Relaxed point defects in Ba2Ca2P2O (I4/mmm)

Each is one defect in a periodic cell, named by the atoms that it adds and removes. Nearby atoms may have rearranged, and its site needn't be the most stable one. Unless it was free, the lattice is the bulk crystal's, which may come from another functional.

Ca in place of one P atom (Ba14Ca15O7P13, charge +4, atomic moments summing to 0.2 μB), relaxed in r2SCAN+rVV10:
49
Lattice="9.2582 -4.6291 0 2.3145 6.9436 -8.3045 2.3145 6.9436 8.3045" pbc="T T T"
P 4.597 4.538 -6.285
P 9.251 4.579 -6.297
Ba 2.341 6.907 -5.561
Ba 6.883 6.918 -5.572
Ba 6.949 2.24 -5.485
Ba 8.785 4.77 -3.102
Ba 5.069 9.411 -3.072
Ba 9.177 -0.104 -2.82
Ba 4.671 4.559 -2.818
P 11.565 6.898 -2.182
P 2.34 2.335 -2.043
P 6.983 2.334 -2.048
P 6.86 6.946 -2.04
Ca 11.546 4.206 -1.583
O 9.666 4.497 -0.255
O 4.163 9.12 -0.274
Ca 9.36 6.868 -0.073
O 9.255 9.173 -0.052
Ca 4.549 11.492 -0.085
Ca 9.245 -2.369 -0.03
Ca 2.301 -0.059 -0.044
Ca 6.944 -0.071 0.017
O 4.632 -0.037 -0.022
O 9.289 -0.016 -0.047
Ca 4.66 2.276 -0.003
O 4.641 4.63 -0.045
Ca 6.969 4.589 -0.023
Ca 6.993 9.217 -0.008
Ca 11.569 9.26 -0.008
Ca 9.259 11.523 -0.006
O 4.61 13.812 -0.033
Ca 9.157 2.248 0.146
Ca 2.321 4.446 0.136
Ca 4.715 6.906 0.118
Ca 11.564 4.667 1.074
P 2.322 2.246 2.027
P 2.319 6.774 2.048
P 6.973 6.895 2.008
P 6.941 2.317 2.05
P 11.587 7.057 2.228
Ba 4.703 4.627 2.836
Ba 9.218 -0.128 2.869
Ba 9.008 4.608 3.086
Ba 4.885 9.248 3.08
Ba 6.98 2.253 5.45
Ba 2.314 6.93 5.406
Ba 6.958 6.933 5.516
P 4.673 4.61 6.249
P 9.249 4.599 6.255
